Relaxed structures from a DFT study of a single Mo adatom on one layer of pseudomorphic Mo on W(110)

They can include metastable forms and reference structures, such as a clean host or a free molecule. Learned potentials proposed many of the starting structures, and made any amorphous part.

A clean slab (Mo16W48), relaxed in r2SCAN+rVV10 with the first 32 atoms held:
64
Lattice="10.9521 0 0 -3.6507 10.3257 0 0 0 22.2" pbc="T T F"
W 0 0 2
W 2.738 0 2
W 5.476 0 2
W 8.214 0 2
W -0.913 2.581 2
W 1.825 2.581 2
W 4.563 2.581 2
W 7.301 2.581 2
W -1.825 5.163 2
W 0.913 5.163 2
W 3.651 5.163 2
W 6.389 5.163 2
W -2.738 7.744 2
W 0 7.744 2
W 2.738 7.744 2
W 5.476 7.744 2
W 0.913 1.291 4.236
W 3.651 1.291 4.236
W 6.389 1.291 4.236
W 9.127 1.291 4.236
W 0 3.872 4.236
W 2.738 3.872 4.236
W 5.476 3.872 4.236
W 8.214 3.872 4.236
W -0.913 6.454 4.236
W 1.825 6.454 4.236
W 4.563 6.454 4.236
W 7.301 6.454 4.236
W -1.825 9.035 4.236
W 0.913 9.035 4.236
W 3.651 9.035 4.236
W 6.389 9.035 4.236
W 0 0 6.48
W 2.738 0 6.48
W 5.476 0 6.48
W 8.214 0 6.48
W -0.913 2.581 6.48
W 1.825 2.581 6.48
W 4.563 2.581 6.48
W 7.301 2.581 6.48
W -1.825 5.163 6.48
W 0.913 5.163 6.48
W 3.651 5.163 6.48
W 6.389 5.163 6.48
W -2.738 7.744 6.48
W 0 7.744 6.48
W 2.738 7.744 6.48
W 5.476 7.744 6.48
Mo 0.913 1.291 8.619
Mo 3.651 1.291 8.619
Mo 6.389 1.291 8.619
Mo 9.127 1.291 8.619
Mo 0 3.872 8.619
Mo 2.738 3.872 8.619
Mo 5.476 3.872 8.619
Mo 8.214 3.872 8.619
Mo -0.913 6.454 8.619
Mo 1.825 6.454 8.619
Mo 4.563 6.454 8.619
Mo 7.301 6.454 8.619
Mo -1.825 9.035 8.619
Mo 0.913 9.035 8.619
Mo 3.651 9.035 8.619
Mo 6.389 9.035 8.619

A clean slab (Mo16W48), relaxed in PBEsol with the first 32 atoms held:
64
Lattice="10.9275 0 0 -3.6425 10.3025 0 0 0 22.1501" pbc="T T F"
W 0 0 1.995
W 2.732 0 1.995
W 5.464 0 1.995
W 8.196 0 1.995
W -0.911 2.576 1.995
W 1.821 2.576 1.995
W 4.553 2.576 1.995
W 7.285 2.576 1.995
W -1.821 5.151 1.995
W 0.911 5.151 1.995
W 3.642 5.151 1.995
W 6.374 5.151 1.995
W -2.732 7.727 1.995
W 0 7.727 1.995
W 2.732 7.727 1.995
W 5.464 7.727 1.995
W 0.911 1.288 4.226
W 3.643 1.288 4.226
W 6.374 1.288 4.226
W 9.106 1.288 4.226
W 0 3.863 4.226
W 2.732 3.863 4.226
W 5.464 3.863 4.226
W 8.196 3.863 4.226
W -0.911 6.439 4.226
W 1.821 6.439 4.226
W 4.553 6.439 4.226
W 7.285 6.439 4.226
W -1.821 9.015 4.226
W 0.911 9.015 4.226
W 3.643 9.015 4.226
W 6.374 9.015 4.226
W 0 0 6.46
W 2.732 0 6.46
W 5.464 0 6.46
W 8.196 0 6.46
W -0.911 2.576 6.46
W 1.821 2.576 6.46
W 4.553 2.576 6.46
W 7.285 2.576 6.46
W -1.821 5.151 6.46
W 0.911 5.151 6.46
W 3.642 5.151 6.46
W 6.374 5.151 6.46
W -2.732 7.727 6.46
W 0 7.727 6.46
W 2.732 7.727 6.46
W 5.464 7.727 6.46
Mo 0.911 1.288 8.586
Mo 3.643 1.288 8.586
Mo 6.374 1.288 8.586
Mo 9.106 1.288 8.586
Mo 0 3.863 8.586
Mo 2.732 3.863 8.586
Mo 5.464 3.863 8.586
Mo 8.196 3.863 8.586
Mo -0.911 6.439 8.586
Mo 1.821 6.439 8.586
Mo 4.553 6.439 8.586
Mo 7.285 6.439 8.586
Mo -1.821 9.015 8.586
Mo 0.911 9.015 8.586
Mo 3.643 9.015 8.586
Mo 6.374 9.015 8.586

A clean slab (Mo16W48), relaxed in RPBE with the first 32 atoms held:
64
Lattice="11.0765 0 0 -3.6922 10.443 0 0 0 22.4522" pbc="T T F"
W 0 0 2.023
W 2.769 0 2.023
W 5.538 0 2.023
W 8.307 0 2.023
W -0.923 2.611 2.023
W 1.846 2.611 2.023
W 4.615 2.611 2.023
W 7.384 2.611 2.023
W -1.846 5.222 2.023
W 0.923 5.222 2.023
W 3.692 5.222 2.023
W 6.461 5.222 2.023
W -2.769 7.832 2.023
W 0 7.832 2.023
W 2.769 7.832 2.023
W 5.538 7.832 2.023
W 0.923 1.305 4.284
W 3.692 1.305 4.284
W 6.461 1.305 4.284
W 9.23 1.305 4.284
W 0 3.916 4.284
W 2.769 3.916 4.284
W 5.538 3.916 4.284
W 8.307 3.916 4.284
W -0.923 6.527 4.284
W 1.846 6.527 4.284
W 4.615 6.527 4.284
W 7.384 6.527 4.284
W -1.846 9.138 4.284
W 0.923 9.138 4.284
W 3.692 9.138 4.284
W 6.461 9.138 4.284
W 0 0 6.553
W 2.769 0 6.553
W 5.538 0 6.553
W 8.307 0 6.553
W -0.923 2.611 6.553
W 1.846 2.611 6.553
W 4.615 2.611 6.553
W 7.384 2.611 6.553
W -1.846 5.222 6.553
W 0.923 5.222 6.553
W 3.692 5.222 6.553
W 6.461 5.222 6.553
W -2.769 7.832 6.553
W 0 7.832 6.553
W 2.769 7.832 6.553
W 5.538 7.832 6.553
Mo 0.923 1.305 8.706
Mo 3.692 1.305 8.706
Mo 6.461 1.305 8.706
Mo 9.23 1.305 8.706
Mo 0 3.916 8.706
Mo 2.769 3.916 8.706
Mo 5.538 3.916 8.706
Mo 8.307 3.916 8.706
Mo -0.923 6.527 8.706
Mo 1.846 6.527 8.706
Mo 4.615 6.527 8.706
Mo 7.384 6.527 8.706
Mo -1.846 9.138 8.706
Mo 0.923 9.138 8.706
Mo 3.692 9.138 8.706
Mo 6.461 9.138 8.706
